Relaxed structures from a DFT study of Al(Me-amd)(CH3) adsorbed on Al/Sc-terminated Al3Sc(111)

They can include metastable forms and reference structures, such as a clean host or a free molecule. Learned potentials proposed many of the starting structures, and made any amorphous part.

A slab (Al49C5H12N2Sc16), relaxed in rev-vdW-DF2 with the first 32 atoms held:
84
Lattice="11.5808 0 0 -5.7904 10.0292 0 0 0 25" pbc="T T F"
Sc 0 0 6
Al 2.895 0 6
Sc 5.79 0 6
Al 8.686 0 6
Al -1.448 2.507 6
Al 1.448 2.507 6
Al 4.343 2.507 6
Al 7.238 2.507 6
Sc -2.895 5.015 6
Al 0 5.015 6
Sc 2.895 5.015 6
Al 5.79 5.015 6
Al -4.343 7.522 6
Al -1.448 7.522 6
Al 1.448 7.522 6
Al 4.343 7.522 6
Al 1.448 0.836 8.364
Al 4.343 0.836 8.364
Al 7.238 0.836 8.364
Al 10.133 0.836 8.364
Sc 0 3.343 8.364
Al 2.895 3.343 8.364
Sc 5.79 3.343 8.364
Al 8.686 3.343 8.364
Al -1.448 5.85 8.364
Al 1.448 5.85 8.364
Al 4.343 5.85 8.364
Al 7.238 5.85 8.364
Sc -2.895 8.358 8.364
Al 0 8.358 8.364
Sc 2.895 8.358 8.364
Al 5.79 8.358 8.364
Sc 2.892 1.674 10.708
Sc 8.688 1.675 10.717
Al 4.36 4.179 10.739
Sc -0.001 6.684 10.716
Sc 5.784 6.69 10.713
Al -4.333 9.18 10.743
Al -0.001 1.704 10.763
Al 5.791 1.699 10.806
Al -1.424 4.165 10.765
Al 1.418 4.163 10.762
Al 7.206 4.161 10.774
Al -2.896 6.724 10.775
Al 2.888 6.731 10.77
Al -1.47 9.181 10.802
Al 1.443 9.197 10.789
Al 4.301 9.178 10.773
Sc 2.901 5.012 13.038
Sc -5.783 10.027 13.046
Sc -2.889 5.011 13.057
Sc 5.787 0 13.202
Al 1.446 2.512 13.208
Al 4.367 2.543 13.174
Al 5.792 4.99 13.214
Al -4.321 7.532 13.221
Al 1.489 7.511 13.21
Al -2.907 9.994 13.173
Al 2.923 10.002 13.218
Al -1.419 2.518 13.26
Al 7.251 2.528 13.267
Al 0.004 4.987 13.26
Al -1.466 7.501 13.258
Al 4.338 7.526 13.269
H 0.81 9.453 15.362
Al 4.266 0.953 15.47
H 0.573 0.351 16.041
C 0.07 9.928 16.042
H 3.578 4.618 16.232
H -4.164 8.954 16.229
H 5.263 4.076 16.374
N 2.622 0.732 16.488
N 3.885 2.529 16.543
C -4.364 9.962 16.616
H 6.455 0.568 16.685
H 0.958 3.211 16.734
H -0.315 9.099 16.659
C 4.248 3.91 16.759
C 2.7 2.01 16.888
C 1.588 2.771 17.53
H -4.686 9.864 17.667
H 4.243 4.175 17.831
H 0.95 2.117 18.137
H 1.967 3.592 18.15

A slab (Al49C5H12N2Sc16), relaxed in rev-vdW-DF2 with the first 32 atoms held:
84
Lattice="11.5808 0 0 -5.7904 10.0292 0 0 0 25" pbc="T T F"
Sc 0 0 6
Al 2.895 0 6
Sc 5.79 0 6
Al 8.686 0 6
Al -1.448 2.507 6
Al 1.448 2.507 6
Al 4.343 2.507 6
Al 7.238 2.507 6
Sc -2.895 5.015 6
Al 0 5.015 6
Sc 2.895 5.015 6
Al 5.79 5.015 6
Al -4.343 7.522 6
Al -1.448 7.522 6
Al 1.448 7.522 6
Al 4.343 7.522 6
Al 1.448 0.836 8.364
Al 4.343 0.836 8.364
Al 7.238 0.836 8.364
Al 10.133 0.836 8.364
Sc 0 3.343 8.364
Al 2.895 3.343 8.364
Sc 5.79 3.343 8.364
Al 8.686 3.343 8.364
Al -1.448 5.85 8.364
Al 1.448 5.85 8.364
Al 4.343 5.85 8.364
Al 7.238 5.85 8.364
Sc -2.895 8.358 8.364
Al 0 8.358 8.364
Sc 2.895 8.358 8.364
Al 5.79 8.358 8.364
Sc 2.892 1.673 10.71
Sc 8.675 1.661 10.7
Sc 0.001 6.688 10.71
Sc 5.784 6.685 10.707
Al -0.008 1.706 10.769
Al 5.785 1.709 10.774
Al -1.447 4.175 10.81
Al 1.428 4.16 10.755
Al 4.365 4.163 10.764
Al 7.233 4.174 10.801
Al -2.895 6.696 10.806
Al 2.892 6.716 10.766
Al -4.319 9.178 10.764
Al -1.482 9.181 10.761
Al 1.464 9.177 10.763
Al 4.305 9.171 10.768
Sc 5.783 10.027 13.049
Sc 2.886 5.012 13.059
Sc -0.006 10.024 13.055
Al 1.434 2.506 13.226
Al 7.206 2.487 13.212
Al 10.144 2.483 13.169
Al 0.022 4.993 13.186
Al 5.742 4.97 13.177
Al 1.455 7.53 13.214
Al -4.343 7.571 13.174
Al -1.465 7.557 13.195
Al -2.905 10.014 13.245
Al 4.345 2.511 13.258
Sc 8.68 5.008 13.287
Al 4.328 7.524 13.266
Al 2.879 10 13.258
Al -1.063 5.807 15.534
N -2.904 5.074 15.732
H 7.267 6.62 15.901
H 6.567 5.006 16.122
H -0.356 2.026 16.181
C 9.201 3.946 16.334
C 7.456 5.627 16.332
N -1.069 4.012 16.383
H 7.355 2.853 16.482
H 8.83 1.863 16.659
H 0.827 3.229 16.74
H 0.5 7.535 16.664
H -1.18 8.095 16.711
C -0.223 2.92 16.818
C -0.539 7.206 16.821
C 8.372 2.835 16.893
H 7.565 5.74 17.426
H -0.432 2.641 17.865
H -0.63 6.839 17.857
H 8.313 2.921 17.992

A slab (Al49C5H12N2Sc16), relaxed in rev-vdW-DF2 with the first 32 atoms held:
84
Lattice="11.5808 0 0 -5.7904 10.0292 0 0 0 25" pbc="T T F"
Sc 0 0 6
Al 2.895 0 6
Sc 5.79 0 6
Al 8.686 0 6
Al -1.448 2.507 6
Al 1.448 2.507 6
Al 4.343 2.507 6
Al 7.238 2.507 6
Sc -2.895 5.015 6
Al 0 5.015 6
Sc 2.895 5.015 6
Al 5.79 5.015 6
Al -4.343 7.522 6
Al -1.448 7.522 6
Al 1.448 7.522 6
Al 4.343 7.522 6
Al 1.448 0.836 8.364
Al 4.343 0.836 8.364
Al 7.238 0.836 8.364
Al 10.133 0.836 8.364
Sc 0 3.343 8.364
Al 2.895 3.343 8.364
Sc 5.79 3.343 8.364
Al 8.686 3.343 8.364
Al -1.448 5.85 8.364
Al 1.448 5.85 8.364
Al 4.343 5.85 8.364
Al 7.238 5.85 8.364
Sc -2.895 8.358 8.364
Al 0 8.358 8.364
Sc 2.895 8.358 8.364
Al 5.79 8.358 8.364
Sc 2.901 1.69 10.7
Sc 8.681 1.679 10.716
Al 1.397 4.154 10.744
Al 4.366 4.172 10.739
Al -2.896 6.711 10.739
Sc -0.015 6.688 10.728
Al 2.869 6.698 10.734
Al 0.007 1.685 10.771
Al 5.794 1.715 10.763
Al -1.423 4.16 10.759
Al 7.21 4.177 10.758
Sc 5.776 6.707 10.798
Al -4.319 9.189 10.791
Al -1.476 9.187 10.764
Al 1.462 9.171 10.757
Al 4.315 9.192 10.811
Sc 5.812 0.004 13.046
Sc -2.899 5.029 13.041
Sc 2.868 4.976 13.002
Al 2.986 0.018 13.142
Al 8.677 0.041 13.133
Al 1.434 2.539 13.184
Al 7.232 2.521 13.243
Al -1.421 2.568 13.213
Al 5.788 4.942 13.176
Al -0.014 4.992 13.246
Al -1.477 7.535 13.243
Al 1.458 7.502 13.211
Sc -5.727 10.016 13.194
Al 4.369 2.515 13.263
Al 4.254 7.43 13.329
Al -4.304 7.573 13.269
N 4.79 7.764 15.199
C 6.184 8.375 15.17
N -5.662 9.806 15.374
Al 4.014 9.572 15.47
H 2.012 0.575 16.004
H 5.117 5.817 16.049
H 7.284 6.694 16.017
H 3.446 6.431 16.096
H -3.428 8.236 16.065
H 0.595 1.612 16.248
C 4.504 6.722 16.203
C -4.42 7.776 16.173
C 0.946 0.57 16.292
H 2.071 9.501 17.148
C 3.05 10.005 17.125
H 8.651 1.058 17.195
H 4.651 7.081 17.236
H 6.818 7.939 17.211
H 0.865 0.221 17.338
H 3.612 9.7 18.023

A slab (Al49C5H12N2Sc16), relaxed in rev-vdW-DF2 with the first 32 atoms held:
84
Lattice="11.5808 0 0 -5.7904 10.0292 0 0 0 25" pbc="T T F"
Sc 0 0 6
Al 2.895 0 6
Sc 5.79 0 6
Al 8.686 0 6
Al -1.448 2.507 6
Al 1.448 2.507 6
Al 4.343 2.507 6
Al 7.238 2.507 6
Sc -2.895 5.015 6
Al 0 5.015 6
Sc 2.895 5.015 6
Al 5.79 5.015 6
Al -4.343 7.522 6
Al -1.448 7.522 6
Al 1.448 7.522 6
Al 4.343 7.522 6
Al 1.448 0.836 8.364
Al 4.343 0.836 8.364
Al 7.238 0.836 8.364
Al 10.133 0.836 8.364
Sc 0 3.343 8.364
Al 2.895 3.343 8.364
Sc 5.79 3.343 8.364
Al 8.686 3.343 8.364
Al -1.448 5.85 8.364
Al 1.448 5.85 8.364
Al 4.343 5.85 8.364
Al 7.238 5.85 8.364
Sc -2.895 8.358 8.364
Al 0 8.358 8.364
Sc 2.895 8.358 8.364
Al 5.79 8.358 8.364
Sc 2.886 1.678 10.706
Sc 8.69 1.677 10.706
Sc 0 6.692 10.719
Sc 5.792 6.684 10.712
Al -0.004 1.707 10.765
Al 5.788 1.677 10.797
Al -1.421 4.167 10.759
Al 1.419 4.168 10.761
Al 4.369 4.16 10.764
Al 7.204 4.16 10.766
Al -2.898 6.725 10.762
Al 2.908 6.713 10.755
Al -4.313 9.18 10.765
Al -1.461 9.199 10.79
Al 1.469 9.192 10.82
Al 4.317 9.178 10.764
Sc 8.681 5.014 13.043
Sc 11.576 0.001 13.054
Sc 2.893 5.013 13.055
Al 8.705 0.025 13.237
Al -1.431 2.525 13.243
Al 7.233 2.542 13.187
Al 4.345 2.551 13.19
Al -0.008 4.98 13.217
Al -1.512 7.516 13.158
Al 1.444 7.48 13.168
Al 4.338 7.528 13.222
Al -2.93 10.007 13.205
Al 1.436 2.51 13.265
Al 5.783 4.994 13.25
Al -4.339 7.536 13.25
Sc -0.003 10.026 13.269
Al 1.448 8.66 15.53
N 5.815 0.003 15.731
H 6.685 1.901 15.932
H 4.923 1.917 16.119
C 5.836 1.338 16.343
H -1.791 6.513 16.259
C -0.786 9.094 16.34
N -0.205 7.918 16.365
H 3.274 0.327 16.538
H -0.185 5.855 16.648
H 3.705 8.019 16.627
H -2.841 8.606 16.676
C -0.858 6.706 16.817
C 2.92 8.761 16.837
H 3.397 9.754 16.814
C -2.126 9.406 16.922
H 5.963 1.272 17.439
H -1.096 6.757 17.893
H 2.544 8.584 17.858
H -2.06 9.466 18.022

A slab (Al49C5H12N2Sc16), relaxed in rev-vdW-DF2 with the first 32 atoms held:
84
Lattice="11.5808 0 0 -5.7904 10.0292 0 0 0 25" pbc="T T F"
Sc 0 0 6
Al 2.895 0 6
Sc 5.79 0 6
Al 8.686 0 6
Al -1.448 2.507 6
Al 1.448 2.507 6
Al 4.343 2.507 6
Al 7.238 2.507 6
Sc -2.895 5.015 6
Al 0 5.015 6
Sc 2.895 5.015 6
Al 5.79 5.015 6
Al -4.343 7.522 6
Al -1.448 7.522 6
Al 1.448 7.522 6
Al 4.343 7.522 6
Al 1.448 0.836 8.364
Al 4.343 0.836 8.364
Al 7.238 0.836 8.364
Al 10.133 0.836 8.364
Sc 0 3.343 8.364
Al 2.895 3.343 8.364
Sc 5.79 3.343 8.364
Al 8.686 3.343 8.364
Al -1.448 5.85 8.364
Al 1.448 5.85 8.364
Al 4.343 5.85 8.364
Al 7.238 5.85 8.364
Sc -2.895 8.358 8.364
Al 0 8.358 8.364
Sc 2.895 8.358 8.364
Al 5.79 8.358 8.364
Sc 2.894 1.675 10.715
Sc 8.686 1.677 10.717
Sc 0.001 6.688 10.713
Sc 5.782 6.689 10.716
Al -4.333 9.177 10.744
Al 0.001 1.707 10.758
Al 5.789 1.692 10.791
Al -1.422 4.17 10.762
Al 1.421 4.166 10.767
Al 4.366 4.165 10.77
Al 7.201 4.161 10.771
Al -2.905 6.714 10.752
Al 2.89 6.725 10.775
Al -1.477 9.178 10.803
Al 1.451 9.192 10.784
Al 4.299 9.177 10.767
Sc 0 0.004 13.036
Sc -2.893 5.021 13.048
Sc 2.896 5.018 13.058
Al 2.864 0.025 13.171
Al 1.427 2.526 13.224
Al 4.364 2.545 13.242
Al 7.229 2.548 13.224
Al -0.001 4.99 13.232
Al -4.322 7.546 13.206
Al -1.442 7.495 13.208
Al 1.486 7.524 13.229
Sc -0.006 10.026 13.182
Al 2.923 9.997 13.199
Al -1.433 2.525 13.26
Al 5.79 5.005 13.255
Al 4.339 7.53 13.271
H 6.737 0.323 15.334
Al -1.632 9.293 15.463
C 0.14 10.017 16.021
H -3.205 5.906 16.098
H -1.432 5.98 16.263
H 0.763 0.804 16.37
H 2.183 1.867 16.384
N -2.368 7.822 16.5
H 0.608 9.231 16.638
N -3.126 9.883 16.56
H 5.721 0.861 16.661
C -2.374 6.386 16.655
C 1.762 0.951 16.821
H 6.258 7.82 16.89
C -3.357 8.619 16.931
C -4.582 8.145 17.642
H -2.459 6.085 17.713
H 1.627 1.125 17.904
H -5.036 8.945 18.238
H 7.217 7.285 18.288
